Relaxed structures from a DFT study of BH2N(C(CH3)(NCH3))(CH3) adsorbed on Ni(111)

They can include metastable forms and reference structures, such as a clean host or a free molecule. Learned potentials proposed many of the starting structures, and made any amorphous part.

A slab (BC4H11N2Ni64, net moment 38.4 μB), relaxed in rev-vdW-DF2 with the first 32 atoms held:
82
Lattice="9.8909 0 0 -4.9455 8.5658 0 0 0 25" pbc="T T F"
Ni 0 0 6
Ni 2.473 0 6
Ni 4.946 0 6
Ni 7.418 0 6
Ni -1.236 2.141 6
Ni 1.236 2.141 6
Ni 3.709 2.141 6
Ni 6.182 2.141 6
Ni -2.473 4.283 6
Ni 0 4.283 6
Ni 2.473 4.283 6
Ni 4.946 4.283 6
Ni -3.709 6.424 6
Ni -1.236 6.424 6
Ni 1.236 6.424 6
Ni 3.709 6.424 6
Ni 0 1.428 8.019
Ni 2.473 1.428 8.019
Ni 4.946 1.428 8.019
Ni 7.418 1.428 8.019
Ni -1.236 3.569 8.019
Ni 1.236 3.569 8.019
Ni 3.709 3.569 8.019
Ni 6.182 3.569 8.019
Ni -2.473 5.71 8.019
Ni 0 5.71 8.019
Ni 2.473 5.71 8.019
Ni 4.946 5.71 8.019
Ni -3.709 7.852 8.019
Ni -1.236 7.852 8.019
Ni 1.236 7.852 8.019
Ni 3.709 7.852 8.019
Ni 1.227 0.694 10.041
Ni 3.715 0.725 10.021
Ni 6.188 0.718 10.024
Ni 8.661 0.701 10.046
Ni 2.478 2.85 10.019
Ni 7.442 2.834 10.045
Ni -1.223 4.993 10.019
Ni 1.246 4.994 10.021
Ni 3.717 4.997 10.03
Ni 6.189 4.99 10.04
Ni -2.475 7.126 10.044
Ni 0.006 7.146 10.017
Ni 2.478 7.142 10.025
Ni 4.955 7.121 10.031
Ni -0.002 2.837 10.051
Ni 4.956 2.89 10.064
Ni 2.525 0.005 12.005
Ni 4.929 0.013 12.016
Ni 1.283 2.138 12.015
Ni 3.728 2.169 12.033
Ni 6.162 2.176 12.011
Ni -2.398 4.24 11.994
Ni 0.025 4.268 12.029
Ni 2.463 4.263 12.01
Ni -1.185 6.416 12.021
Ni 1.213 6.403 12.006
Ni -3.581 6.388 12.086
Ni 3.636 6.418 12.056
Ni -4.883 8.51 12.068
Ni 2.405 8.559 12.053
Ni -1.192 2.112 12.152
Ni 4.954 4.376 12.187
B 8.587 0.493 13.588
N 5.393 5.719 13.641
H 7.349 0.06 13.675
C 4.28 6.596 13.883
H 8.718 1.655 14.026
N 4.662 8.04 13.98
H 6.845 4.423 14.45
H -3.245 7.815 14.71
C 5.97 4.993 14.793
H 0.999 0.879 14.874
H 3.033 5.125 14.859
H 2.396 6.782 14.933
C -4.163 8.371 14.946
C 3.313 6.181 14.978
H 5.247 4.288 15.235
H 6.296 5.703 15.573
H 3.765 6.317 15.979
H -4.498 8.133 15.97

A slab (BC4H11N2Ni64, net moment 39 μB), relaxed in rev-vdW-DF2 with the first 32 atoms held:
82
Lattice="9.8909 0 0 -4.9455 8.5658 0 0 0 25" pbc="T T F"
Ni 0 0 6
Ni 2.473 0 6
Ni 4.946 0 6
Ni 7.418 0 6
Ni -1.236 2.141 6
Ni 1.236 2.141 6
Ni 3.709 2.141 6
Ni 6.182 2.141 6
Ni -2.473 4.283 6
Ni 0 4.283 6
Ni 2.473 4.283 6
Ni 4.946 4.283 6
Ni -3.709 6.424 6
Ni -1.236 6.424 6
Ni 1.236 6.424 6
Ni 3.709 6.424 6
Ni 0 1.428 8.019
Ni 2.473 1.428 8.019
Ni 4.946 1.428 8.019
Ni 7.418 1.428 8.019
Ni -1.236 3.569 8.019
Ni 1.236 3.569 8.019
Ni 3.709 3.569 8.019
Ni 6.182 3.569 8.019
Ni -2.473 5.71 8.019
Ni 0 5.71 8.019
Ni 2.473 5.71 8.019
Ni 4.946 5.71 8.019
Ni -3.709 7.852 8.019
Ni -1.236 7.852 8.019
Ni 1.236 7.852 8.019
Ni 3.709 7.852 8.019
Ni 1.241 0.701 10.045
Ni 3.701 0.701 10.043
Ni 6.189 0.707 10.021
Ni 8.671 0.703 10.038
Ni 0.005 2.846 10.022
Ni 2.482 2.848 10.019
Ni 7.42 2.848 10.018
Ni 4.949 2.853 10.019
Ni -1.233 4.992 10.015
Ni 1.243 4.993 10.016
Ni 6.187 5.009 10.035
Ni -2.478 7.138 10.05
Ni 0.009 7.141 10.012
Ni 3.72 5.015 10.051
Ni 2.502 7.128 10.058
Ni 4.948 7.134 10.081
Ni 7.398 0.02 12.012
Ni 3.726 2.148 12.019
Ni 6.186 2.139 12.026
Ni -1.244 2.161 12.019
Ni 1.244 2.187 12.007
Ni 4.957 4.246 12.003
Ni -2.454 4.26 12.006
Ni 0.005 4.281 12.017
Ni 2.472 4.269 11.998
Ni -1.192 6.401 11.99
Ni 1.226 6.42 11.996
Ni 0.021 8.563 12.021
Ni 2.516 0.014 12.111
Ni 9.859 0.04 12.093
Ni 6.207 6.374 12.104
Ni 3.697 6.409 12.21
B -3.735 7.919 13.535
H 0.153 0.078 13.749
H 2.297 0.012 13.784
N 3.811 6.269 14.159
N -3.768 6.612 14.299
H 1.745 6.562 14.293
H -1.677 6.605 14.404
H 2.276 4.958 14.846
C 2.536 6.031 14.846
C 4.918 6.144 14.839
H -2.424 5.098 14.97
C -2.522 6.193 14.971
H 2.543 6.418 15.877
H -2.474 6.579 16.003
H 5.697 4.66 16.165
C 4.983 5.497 16.194
H 4.015 5.094 16.497
H 5.336 6.2 16.964

A slab (BC4H11N2Ni64, net moment 39.2 μB), relaxed in rev-vdW-DF2 with the first 32 atoms held:
82
Lattice="9.8909 0 0 -4.9455 8.5658 0 0 0 25" pbc="T T F"
Ni 0 0 6
Ni 2.473 0 6
Ni 4.946 0 6
Ni 7.418 0 6
Ni -1.236 2.141 6
Ni 1.236 2.141 6
Ni 3.709 2.141 6
Ni 6.182 2.141 6
Ni -2.473 4.283 6
Ni 0 4.283 6
Ni 2.473 4.283 6
Ni 4.946 4.283 6
Ni -3.709 6.424 6
Ni -1.236 6.424 6
Ni 1.236 6.424 6
Ni 3.709 6.424 6
Ni 0 1.428 8.019
Ni 2.473 1.428 8.019
Ni 4.946 1.428 8.019
Ni 7.418 1.428 8.019
Ni -1.236 3.569 8.019
Ni 1.236 3.569 8.019
Ni 3.709 3.569 8.019
Ni 6.182 3.569 8.019
Ni -2.473 5.71 8.019
Ni 0 5.71 8.019
Ni 2.473 5.71 8.019
Ni 4.946 5.71 8.019
Ni -3.709 7.852 8.019
Ni -1.236 7.852 8.019
Ni 1.236 7.852 8.019
Ni 3.709 7.852 8.019
Ni 1.244 0.71 10.019
Ni 3.714 0.706 10.024
Ni 6.188 0.708 10.018
Ni 8.662 0.708 10.007
Ni 0.007 2.864 10.039
Ni 2.479 2.852 10.027
Ni 4.953 2.854 10.021
Ni 7.423 2.869 10.034
Ni 1.232 4.988 10.041
Ni 3.713 4.993 10.016
Ni -0.007 7.13 10.034
Ni 2.479 7.132 10.014
Ni -1.233 4.995 10.052
Ni 6.196 5.005 10.064
Ni -2.474 7.122 10.075
Ni 4.975 7.12 10.052
Ni -0.001 0.011 11.994
Ni 2.479 0.033 12.014
Ni 4.964 0.02 12.017
Ni 1.255 2.128 12.023
Ni 3.718 2.138 12.033
Ni 6.175 2.119 12.008
Ni 8.662 2.099 11.99
Ni 2.494 4.271 12.022
Ni 4.924 4.26 12.003
Ni 1.279 6.441 12.003
Ni 3.7 6.416 11.998
Ni 2.481 8.562 12.013
Ni 7.396 4.238 12.099
Ni 0.037 4.251 12.109
Ni -1.215 6.473 12.092
Ni 6.171 6.429 12.216
B -1.181 5.062 13.532
H -1.079 6.344 13.741
H -0.057 4.455 13.772
N 6.111 6.261 14.166
N -2.31 4.444 14.322
H -4.572 8.192 14.293
H -1.26 2.637 14.428
H 4.203 6.924 14.847
C 5.26 7.242 14.849
C 6.567 5.248 14.854
H 6.952 2.52 14.989
C 7.847 3.158 14.994
H 5.595 7.435 15.881
H -1.69 3.31 16.027
H 5.697 3.829 16.196
C 6.043 4.873 16.211
H 5.196 5.497 16.505
H 6.826 4.946 16.983

A slab (BC4H11N2Ni64, net moment 39 μB), relaxed in rev-vdW-DF2 with the first 32 atoms held:
82
Lattice="9.8909 0 0 -4.9455 8.5658 0 0 0 25" pbc="T T F"
Ni 0 0 6
Ni 2.473 0 6
Ni 4.946 0 6
Ni 7.418 0 6
Ni -1.236 2.141 6
Ni 1.236 2.141 6
Ni 3.709 2.141 6
Ni 6.182 2.141 6
Ni -2.473 4.283 6
Ni 0 4.283 6
Ni 2.473 4.283 6
Ni 4.946 4.283 6
Ni -3.709 6.424 6
Ni -1.236 6.424 6
Ni 1.236 6.424 6
Ni 3.709 6.424 6
Ni 0 1.428 8.019
Ni 2.473 1.428 8.019
Ni 4.946 1.428 8.019
Ni 7.418 1.428 8.019
Ni -1.236 3.569 8.019
Ni 1.236 3.569 8.019
Ni 3.709 3.569 8.019
Ni 6.182 3.569 8.019
Ni -2.473 5.71 8.019
Ni 0 5.71 8.019
Ni 2.473 5.71 8.019
Ni 4.946 5.71 8.019
Ni -3.709 7.852 8.019
Ni -1.236 7.852 8.019
Ni 1.236 7.852 8.019
Ni 3.709 7.852 8.019
Ni 3.702 0.704 10.043
Ni 6.183 0.719 10.025
Ni 8.672 0.699 10.045
Ni 0.003 2.846 10.023
Ni 2.479 2.846 10.013
Ni 7.421 2.847 10.018
Ni -1.237 4.992 10.013
Ni 1.241 4.998 10.016
Ni 3.732 4.987 10.041
Ni -2.473 7.137 10.045
Ni 0.008 7.143 10.013
Ni 2.484 7.136 10.019
Ni 4.964 7.132 10.049
Ni 1.241 0.698 10.052
Ni 4.954 2.881 10.069
Ni 6.177 4.998 10.066
Ni 4.966 -0.001 12.024
Ni 7.399 0.001 12.026
Ni -1.236 2.145 12.022
Ni 3.717 2.142 12.001
Ni 6.195 2.131 12.03
Ni 1.236 2.176 12.005
Ni -2.436 4.244 11.997
Ni 0.009 4.279 12.018
Ni 2.451 4.28 11.984
Ni -1.172 6.409 11.98
Ni 1.241 6.423 12.023
Ni 3.665 6.428 11.987
Ni 2.511 0.025 12.123
Ni 9.851 0.007 12.112
Ni -3.654 6.379 12.093
Ni 4.943 4.282 12.241
B -3.729 7.879 13.568
H 2.268 0.007 13.825
H -4.834 8.503 13.798
N 4.664 4.73 14.14
N -3.66 6.475 14.108
H -1.566 6.54 14.395
H 3.623 2.945 14.475
H 2.645 4.413 14.715
C 5.094 5.822 14.689
H -2.318 4.96 14.77
C -2.441 6.05 14.847
C 3.644 3.968 14.873
H -2.514 6.351 15.908
C 4.533 6.418 15.948
H 3.442 6.538 15.857
H 3.863 3.936 15.952
H 4.981 7.4 16.135
H 4.719 5.771 16.821

A slab (BC4H11N2Ni64, net moment 39 μB), relaxed in rev-vdW-DF2 with the first 32 atoms held:
82
Lattice="9.8909 0 0 -4.9455 8.5658 0 0 0 25" pbc="T T F"
Ni 0 0 6
Ni 2.473 0 6
Ni 4.946 0 6
Ni 7.418 0 6
Ni -1.236 2.141 6
Ni 1.236 2.141 6
Ni 3.709 2.141 6
Ni 6.182 2.141 6
Ni -2.473 4.283 6
Ni 0 4.283 6
Ni 2.473 4.283 6
Ni 4.946 4.283 6
Ni -3.709 6.424 6
Ni -1.236 6.424 6
Ni 1.236 6.424 6
Ni 3.709 6.424 6
Ni 0 1.428 8.019
Ni 2.473 1.428 8.019
Ni 4.946 1.428 8.019
Ni 7.418 1.428 8.019
Ni -1.236 3.569 8.019
Ni 1.236 3.569 8.019
Ni 3.709 3.569 8.019
Ni 6.182 3.569 8.019
Ni -2.473 5.71 8.019
Ni 0 5.71 8.019
Ni 2.473 5.71 8.019
Ni 4.946 5.71 8.019
Ni -3.709 7.852 8.019
Ni -1.236 7.852 8.019
Ni 1.236 7.852 8.019
Ni 3.709 7.852 8.019
Ni 1.244 0.725 10.038
Ni 6.187 0.712 10.016
Ni 8.666 0.713 10.023
Ni 0.015 2.856 10.045
Ni 7.425 2.857 10.019
Ni -1.216 4.986 10.044
Ni 1.244 4.981 10.049
Ni 3.702 4.985 10.033
Ni 6.188 4.992 10.019
Ni -2.465 7.139 10.022
Ni -0.001 7.135 10.012
Ni 2.481 7.133 10.015
Ni 4.957 7.135 10.019
Ni 3.71 0.735 10.058
Ni 2.482 2.849 10.082
Ni 4.931 2.844 10.051
Ni 6.202 2.135 11.998
Ni 8.619 2.114 12.007
Ni 4.978 4.298 12.001
Ni 7.41 4.282 12.02
Ni -3.702 6.418 12.028
Ni -1.238 6.431 12.02
Ni 3.727 6.439 12.005
Ni 1.241 6.461 11.988
Ni -2.47 8.528 12.013
Ni 0.016 8.547 11.996
Ni 4.94 8.538 12.018
Ni 2.48 8.558 12.018
Ni 1.225 2.082 12.093
Ni -0.026 4.301 12.111
Ni 2.508 4.319 12.1
Ni 3.738 2.128 12.214
B 1.205 3.496 13.535
H 1.114 2.217 13.749
H 0.085 4.099 13.78
N 3.81 2.308 14.162
H 4.604 0.379 14.314
N 2.344 4.128 14.304
H 1.279 5.928 14.412
H 5.729 1.656 14.827
C 3.368 3.335 14.836
C 4.671 1.339 14.851
C 2.073 5.416 14.972
H 2.962 6.062 14.957
H 4.353 1.167 15.891
H 1.73 5.264 16.009
H 4.276 4.783 16.118
C 3.922 3.743 16.172
H 4.77 3.121 16.465
H 3.156 3.7 16.962
